Relaxed point defects in Mg3CdTe4 (P-4m2)

Each is one defect in a periodic cell, named by the atoms that it adds and removes. Nearby atoms may have rearranged, and its site needn't be the most stable one. Unless it was free, the lattice is the bulk crystal's, which may come from another functional.

Ga in place of one Cd atom (Cd5GaMg18Te24, charge +1), relaxed in r2SCAN+rVV10:
48
Lattice="-9.1421 4.571 0 -9.1421 -9.1421 0 4.571 0 12.8945" pbc="T T T"
Mg -13.709 -4.593 0.015
Mg -4.576 -4.569 0.032
Mg -4.576 0.01 0.039
Te -9.145 -6.86 1.564
Te -13.753 -2.309 1.623
Te -9.16 -2.292 1.58
Te -4.548 -2.274 1.642
Te -9.142 2.285 1.586
Te -4.575 2.286 1.673
Mg -11.389 -6.842 3.206
Mg -6.908 -6.846 3.205
Mg -11.441 -2.282 3.181
Mg -6.872 -2.292 3.179
Mg -2.248 -2.295 3.214
Mg -6.898 2.268 3.217
Te -11.484 -4.565 4.789
Te -6.861 -4.57 4.786
Te -11.422 -0.004 4.788
Te -6.801 -0.013 4.791
Te -16.139 -4.572 4.898
Te -2.145 0.004 4.898
Cd -9.167 -4.552 6.393
Cd -4.57 -4.573 6.442
Cd -9.117 -0.017 6.398
Ga 0 0 6.45
Cd -13.737 -4.559 6.487
Cd -4.547 -0.02 6.488
Te -9.146 -6.98 7.984
Te 0.004 -2.162 7.988
Te -4.568 -6.846 8.119
Te -9.141 -2.287 8.093
Te -4.563 -2.302 8.123
Te -4.576 2.282 8.11
Mg -6.857 -6.898 9.677
Mg -11.415 -2.285 9.698
Mg -6.866 -2.293 9.693
Mg -2.28 -2.252 9.687
Mg -2.289 2.245 9.678
Mg -6.859 2.313 9.69
Te -11.392 -4.602 11.257
Te -6.886 -4.602 11.26
Te -2.255 -4.549 11.269
Te -6.895 0.012 11.266
Te -2.276 0.002 11.309
Te 2.269 -0.004 11.307
Mg -4.574 -4.566 12.844
Mg -13.69 -4.582 12.856
Mg -4.598 -0.004 12.87

Ga in place of one Cd atom (Cd11GaMg36Te48, charge -1), relaxed in r2SCAN+rVV10:
96
Lattice="-9.1421 0 12.8945 -4.571 9.1421 -12.8945 -4.571 -9.1421 -12.8945" pbc="T T T"
Mg -9.142 -0.002 -25.769
Te -11.548 -0.002 -21.11
Ga -9.139 -0.008 -19.329
Te -9.148 -2.417 -17.538
Te -9.147 2.406 -17.546
Mg -11.438 -2.32 -16.066
Mg -6.859 -2.325 -16.065
Mg -11.435 2.314 -16.071
Mg -6.859 2.321 -16.067
Te -6.826 -4.6 -14.453
Te -16.004 -0.003 -14.489
Te -11.44 -0.002 -14.498
Te -6.852 -0.002 -14.499
Te -6.828 4.595 -14.453
Mg -9.154 -4.559 -12.92
Mg -13.711 -0.002 -12.888
Mg -9.147 -0.003 -12.917
Mg -4.577 -0.002 -12.9
Mg -9.154 4.554 -12.919
Te -4.568 -6.865 -11.271
Te -13.689 -2.314 -11.326
Te -9.145 -2.283 -11.304
Te -4.57 -2.285 -11.295
Te -13.689 2.31 -11.326
Te -9.146 2.276 -11.305
Te -4.571 2.281 -11.295
Te -4.569 6.859 -11.274
Mg -6.899 -6.868 -9.717
Mg -15.962 -2.278 -9.713
Mg -11.429 -2.286 -9.7
Mg -6.863 -2.296 -9.703
Mg -15.961 2.274 -9.711
Mg -11.429 2.283 -9.7
Mg -6.865 2.291 -9.702
Mg -6.899 6.865 -9.718
Te -15.876 -0.002 -8.218
Te -11.431 -4.571 -8.106
Te -6.855 -4.576 -8.115
Te -11.39 -0.002 -8.113
Te -6.852 -0.004 -8.126
Te -11.43 4.569 -8.106
Te -6.855 4.572 -8.115
Cd -13.71 -0.003 -6.48
Cd -13.727 -4.563 -6.446
Cd -9.135 -4.587 -6.447
Cd -4.577 -4.58 -6.416
Cd -9.124 -0.003 -6.447
Cd -4.579 -0.002 -6.45
Cd -13.727 4.558 -6.446
Cd -9.135 4.582 -6.446
Cd -4.579 4.576 -6.415
Te -13.723 -6.855 -4.782
Te -9.149 -6.869 -4.784
Te -13.718 -2.28 -4.784
Te -9.139 -2.292 -4.787
Te -4.569 -2.263 -4.782
Te -13.717 2.275 -4.784
Te -9.137 2.286 -4.788
Te -4.569 2.259 -4.781
Te -13.724 6.849 -4.781
Te -9.149 6.863 -4.783
Mg -11.429 -6.861 -3.201
Mg -11.432 -2.288 -3.209
Mg -6.852 -2.285 -3.2
Mg -2.293 -2.288 -3.187
Mg -11.431 2.283 -3.21
Mg -6.852 2.282 -3.199
Mg -2.292 2.284 -3.187
Mg -11.431 6.856 -3.201
Te -11.433 -4.571 -1.605
Te -6.887 -4.545 -1.583
Te -11.429 -0.002 -1.604
Te -6.862 -0.002 -1.598
Te -2.284 -0.002 -1.587
Te -6.892 4.539 -1.579
Te -11.434 4.564 -1.606
Mg -13.696 -4.592 0.025
Mg -9.153 -4.545 0.002
Mg -9.145 -0.002 -0.001
Mg -4.576 -0.002 0.008
Mg -9.157 4.54 0.004
Mg -13.697 4.586 0.024
Te -9.155 -2.273 1.612
Te -4.607 -2.313 1.565
Te -9.156 2.268 1.614
Te -4.606 2.308 1.566
Mg -11.435 -2.29 3.208
Mg -6.86 -2.285 3.2
Mg -11.437 2.288 3.209
Mg -6.859 2.282 3.201
Te -11.439 -4.576 4.784
Te -11.441 -0.001 4.782
Te -6.9 -0.003 4.786
Te -11.44 4.574 4.784
Cd -4.577 -0.003 6.414
Cd -9.165 -0.003 6.455

Ga in place of one Cd atom (Cd11GaMg36Te48, atomic moments summing to 0.6 μB), relaxed in r2SCAN+rVV10:
96
Lattice="-9.1421 0 12.8945 -4.571 9.1421 -12.8945 -4.571 -9.1421 -12.8945" pbc="T T T"
Te -11.41 -0.002 -20.986
Ga -9.141 -0.005 -19.33
Te -9.142 -2.286 -17.689
Te -9.145 2.279 -17.694
Mg -11.428 -2.292 -16.097
Mg -6.857 -2.294 -16.097
Mg -11.428 2.289 -16.099
Mg -6.859 2.29 -16.101
Te -6.855 -4.577 -14.495
Te -15.998 -0.002 -14.5
Te -11.427 -0.002 -14.506
Te -6.864 -0.001 -14.508
Te -6.857 4.571 -14.496
Mg -9.143 -4.574 -12.897
Mg -13.712 -0.003 -12.899
Mg -9.145 -0.002 -12.901
Mg -4.577 -0.003 -12.905
Mg -9.143 4.569 -12.897
Mg -4.571 4.57 -12.898
Te -4.574 -6.862 -11.293
Te -13.716 -2.287 -11.294
Te -9.151 -2.286 -11.297
Te -4.574 -2.287 -11.299
Te -13.717 2.28 -11.294
Te -9.15 2.281 -11.296
Te -4.574 2.281 -11.3
Te -4.573 6.855 -11.294
Mg -6.859 -6.864 -9.693
Mg -16.001 -2.282 -9.696
Mg -11.433 -2.285 -9.695
Mg -6.862 -2.284 -9.703
Mg -16.002 2.278 -9.694
Mg -11.434 2.282 -9.695
Mg -6.862 2.281 -9.702
Mg -6.859 6.86 -9.694
Te -11.43 -4.572 -8.109
Te -6.863 -4.57 -8.114
Te -16.018 -0.003 -8.096
Te -11.437 -0.002 -8.105
Te -6.863 -0.002 -8.11
Te -11.429 4.569 -8.109
Te -6.862 4.567 -8.113
Cd -4.573 -4.562 -6.462
Cd -4.573 -0.002 -6.458
Cd -13.715 4.57 -6.45
Cd -4.573 4.557 -6.46
Cd -13.715 -4.576 -6.45
Cd -9.146 -4.571 -6.449
Cd -13.722 -0.003 -6.449
Cd -9.149 -0.003 -6.45
Cd -9.145 4.566 -6.449
Cd -9.138 9.139 -6.448
Te -13.712 -6.86 -4.794
Te -9.14 -6.857 -4.794
Te -13.717 -2.29 -4.795
Te -9.144 -2.287 -4.792
Te -4.571 -2.283 -4.796
Te -13.717 2.284 -4.796
Te -9.144 2.282 -4.792
Te -4.571 2.279 -4.794
Te -13.713 6.855 -4.795
Te -9.14 6.852 -4.793
Mg -11.426 -6.858 -3.206
Mg -11.431 -2.288 -3.206
Mg -6.858 -2.287 -3.205
Mg -2.284 -2.287 -3.206
Mg -11.432 2.284 -3.207
Mg -6.858 2.284 -3.204
Mg -2.284 2.283 -3.206
Mg -11.427 6.855 -3.206
Te -11.428 -4.574 -1.605
Te -6.858 -4.572 -1.602
Te -11.43 -0.002 -1.606
Te -6.856 -0.002 -1.602
Te -2.285 -0.003 -1.604
Te -11.429 4.57 -1.606
Te -6.86 4.567 -1.601
Mg -13.712 -4.576 -0.002
Mg -9.144 -4.575 -0.001
Mg -9.144 -0.003 -0.004
Mg -4.57 -0.002 0
Mg -9.145 4.569 -0.001
Te -9.141 -2.288 1.599
Te -4.573 -2.288 1.602
Te -9.142 2.281 1.6
Te -4.573 2.284 1.602
Mg -11.429 -2.285 3.192
Mg -6.858 -2.286 3.2
Mg -11.429 2.282 3.192
Mg -6.858 2.283 3.2
Te -11.427 -4.571 4.78
Te -11.427 -0.002 4.782
Te -6.852 -0.002 4.788
Te -11.427 4.568 4.78
Cd -9.14 -0.002 6.442
Mg -9.141 -0.002 12.891

Ga in place of one Cd atom (Cd5GaMg18Te24, charge -1), relaxed in HSE06:
48
Lattice="-9.1421 4.571 0 -9.1421 -9.1421 0 4.571 0 12.8945" pbc="T T T"
Mg -9.097 -0.007 0.023
Mg -0.045 0.011 0.036
Mg -9.15 -4.587 0.073
Te -13.685 -2.261 1.548
Te -4.605 -2.31 1.528
Te -4.573 2.279 1.506
Te -9.159 -6.866 1.65
Te -9.13 -2.282 1.628
Te -9.152 2.279 1.603
Mg -11.493 -6.864 3.184
Mg -6.808 -6.871 3.165
Mg -11.439 -2.286 3.194
Mg -6.836 -2.285 3.202
Mg -2.34 -2.28 3.15
Mg -6.818 2.291 3.152
Te -15.881 -4.577 4.664
Te -2.403 -0.012 4.67
Te -11.386 -4.569 4.772
Te -6.841 -4.579 4.767
Te -11.441 0.006 4.763
Te -6.898 0.006 4.766
Cd -13.702 -4.579 6.4
Cd -4.568 -4.571 6.446
Cd -4.584 0.01 6.403
Cd -9.114 -4.554 6.465
Cd -9.168 -0.023 6.463
Ga 0.002 -0.011 6.511
Te -4.584 -6.865 8.105
Te -9.142 -2.289 8.146
Te -4.571 -2.28 8.106
Te -4.564 2.287 8.106
Te -9.142 -6.691 8.236
Te -0.015 -2.467 8.248
Mg -6.859 -6.806 9.727
Mg -11.45 -2.292 9.692
Mg -6.841 -2.29 9.701
Mg -2.301 -2.343 9.731
Mg -6.847 2.233 9.702
Mg -2.292 2.34 9.719
Te -2.338 -4.615 11.334
Te -11.486 -4.536 11.337
Te -6.826 -4.541 11.343
Te -6.793 -0.027 11.323
Te -2.288 -0.002 11.269
Te 2.297 -0.01 11.264
Mg -9.133 -0.007 12.823
Mg 0.009 -0.017 12.839
Mg -9.16 -4.553 12.861

Ga in place of one Cd atom (Cd5GaMg18Te24, atomic moments summing to 0.6 μB), relaxed in HSE06:
48
Lattice="-9.1421 4.571 0 -9.1421 -9.1421 0 4.571 0 12.8945" pbc="T T T"
Mg -4.57 -0.002 0.001
Te -9.149 -6.863 1.592
Te -13.725 -2.29 1.589
Te -9.147 -2.288 1.592
Te -4.572 -2.288 1.593
Te -9.143 2.283 1.588
Te -4.574 2.281 1.599
Mg -11.428 -6.863 3.191
Mg -6.867 -6.86 3.185
Mg -11.439 -2.285 3.178
Mg -6.86 -2.287 3.181
Mg -2.283 -2.284 3.185
Mg -6.862 2.287 3.189
Te -16.034 -4.571 4.793
Te -11.445 -4.57 4.769
Te -6.857 -4.572 4.77
Te -11.428 -0.002 4.769
Te -6.843 -0.004 4.773
Te -2.254 -0.005 4.795
Cd -13.727 -4.573 6.447
Cd -9.15 -4.554 6.428
Cd -4.57 -4.571 6.44
Cd -9.138 -0.024 6.432
Cd -4.561 -0.005 6.449
Ga -0.001 -0.002 6.472
Te -4.577 -6.856 8.12
Te -9.144 -6.848 8.088
Te -9.141 -2.289 8.126
Te -4.564 -2.29 8.123
Te -0.001 -2.301 8.09
Te -4.573 2.283 8.123
Mg -6.867 -6.853 9.698
Mg -11.43 -2.286 9.703
Mg -6.853 -2.289 9.704
Mg -2.274 -2.292 9.705
Mg -6.867 2.278 9.7
Mg -2.28 2.287 9.699
Te -11.432 -4.572 11.297
Te -6.859 -4.574 11.3
Te -2.288 -4.575 11.302
Te -6.852 -0.004 11.299
Te -2.28 -0.002 11.295
Te 2.279 -0.002 11.289
Mg -9.146 -4.578 12.891
Mg -4.574 -4.575 12.893
Mg -9.141 -0.001 12.889
Mg -4.567 -0.003 12.888
Mg 4.564 -0.004 12.884
